Relaxed surfaces of GaSnCuS4 (I-4)

Miller indices refer to the conventional cell with roughly a = 5.3 Å, c = 11.1 Å. A slab's termination, or an adsorbate's site, needn't be the most stable one. Unless it was free, the lattice is the bulk crystal's, which may come from another functional.

A (001) slab with CO added as an adsorbate (1 C, 4 Cu, 4 Ga, 1 O, 16 S and 4 Sn atoms), relaxed in r2SCAN with the first 15 atoms held:
30
Lattice="7.4544 0 0 0 7.4544 0 0 0 25.209" pbc="T T F"
Cu 5.591 5.591 6.903
S 3.722 1.739 7.152
S 0.005 1.988 7.152
S 0.218 5.544 7.183
S 3.509 5.638 7.183
Ga 3.711 0.042 8.634
Sn 0.015 0.11 8.622
Sn 3.712 3.617 8.622
Ga 0.016 3.685 8.634
S 1.941 0.055 10.104
S 1.787 3.673 10.104
S 5.666 3.786 10.073
S 5.516 7.395 10.073
Cu 5.591 1.864 11.354
Cu 1.864 5.591 11.354
S 0.06 1.801 12.63
S 3.67 1.928 12.627
S 3.78 5.501 12.612
S 7.43 5.679 12.657
Ga 7.436 0.027 14.093
Ga 3.761 3.724 14.069
Sn 7.368 3.726 14.103
Sn 3.834 7.434 14.075
S 1.923 3.824 15.517
S 1.833 7.389 15.513
S 5.465 3.729 15.554
S 5.709 7.452 15.555
Cu 2.435 1.872 16.462
C 3.51 1.843 17.933
O 4.179 1.823 18.846

A (001) slab (4 Cu, 4 Ga, 16 S and 4 Sn atoms), relaxed in r2SCAN with the first 15 atoms held:
28
Lattice="7.4544 0 0 0 7.4544 0 0 0 25.209" pbc="T T F"
Cu 5.591 5.591 6.903
S 3.722 1.739 7.152
S 0.005 1.988 7.152
S 0.218 5.544 7.183
S 3.509 5.638 7.183
Ga 3.711 0.042 8.634
Sn 0.015 0.11 8.622
Sn 3.712 3.617 8.622
Ga 0.016 3.685 8.634
S 1.941 0.055 10.104
S 1.787 3.673 10.104
S 5.666 3.786 10.073
S 5.516 7.395 10.073
Cu 5.591 1.864 11.354
Cu 1.864 5.591 11.354
S 0.06 1.8 12.639
S 3.667 1.933 12.637
S 3.785 5.513 12.602
S 7.401 5.674 12.604
Ga 3.769 3.741 14.07
Sn 7.349 3.752 14.091
Sn 3.833 7.436 14.089
Ga 7.412 7.446 14.07
S 1.916 3.951 15.529
S 1.811 7.243 15.527
S 5.465 3.733 15.554
S 5.715 7.453 15.554
Cu 1.865 1.87 15.815

A (001) slab (4 Cu, 4 Ga, 16 S and 4 Sn atoms), relaxed in HSE06+D4 with the first 15 atoms held:
28
Lattice="7.4544 0 0 0 7.4544 0 0 0 25.209" pbc="T T F"
Cu 5.591 5.591 6.903
S 3.722 1.739 7.152
S 0.005 1.988 7.152
S 0.218 5.544 7.183
S 3.509 5.638 7.183
Ga 3.711 0.042 8.634
Sn 0.015 0.11 8.622
Sn 3.712 3.617 8.622
Ga 0.016 3.685 8.634
S 1.941 0.055 10.104
S 1.787 3.673 10.104
S 5.666 3.786 10.073
S 5.516 7.395 10.073
Cu 5.591 1.864 11.354
Cu 1.864 5.591 11.354
S 3.827 5.511 12.534
S 7.354 5.671 12.534
S 0.102 1.806 12.577
S 3.625 1.921 12.577
Ga 3.771 3.736 13.983
Sn 7.348 3.754 13.994
Sn 3.834 7.428 13.994
Ga 7.411 7.446 13.983
S 1.904 3.958 15.404
S 1.823 7.224 15.404
S 5.704 0.014 15.451
S 5.478 3.714 15.451
Cu 1.864 1.864 15.744

A (001) slab with CO added as an adsorbate (1 C, 4 Cu, 4 Ga, 1 O, 16 S and 4 Sn atoms), relaxed in HSE06+D4 with the first 15 atoms held:
30
Lattice="7.4544 0 0 0 7.4544 0 0 0 25.209" pbc="T T F"
Cu 5.591 5.591 6.903
S 3.722 1.739 7.152
S 0.005 1.988 7.152
S 0.218 5.544 7.183
S 3.509 5.638 7.183
Ga 3.711 0.042 8.634
Sn 0.015 0.11 8.622
Sn 3.712 3.617 8.622
Ga 0.016 3.685 8.634
S 1.941 0.055 10.104
S 1.787 3.673 10.104
S 5.666 3.786 10.073
S 5.516 7.395 10.073
Cu 5.591 1.864 11.354
Cu 1.864 5.591 11.354
S 3.826 5.507 12.54
S 0.099 1.802 12.574
S 3.631 1.923 12.568
S 7.385 5.67 12.59
Ga 7.44 0.019 14.008
Ga 3.768 3.728 13.979
Sn 7.379 3.724 14.013
Sn 3.834 7.43 13.98
S 1.923 3.853 15.405
S 1.846 7.359 15.401
S 5.7 0.01 15.452
S 5.483 3.718 15.45
Cu 2.425 1.872 16.319
C 3.6 1.845 17.77
O 4.306 1.825 18.644
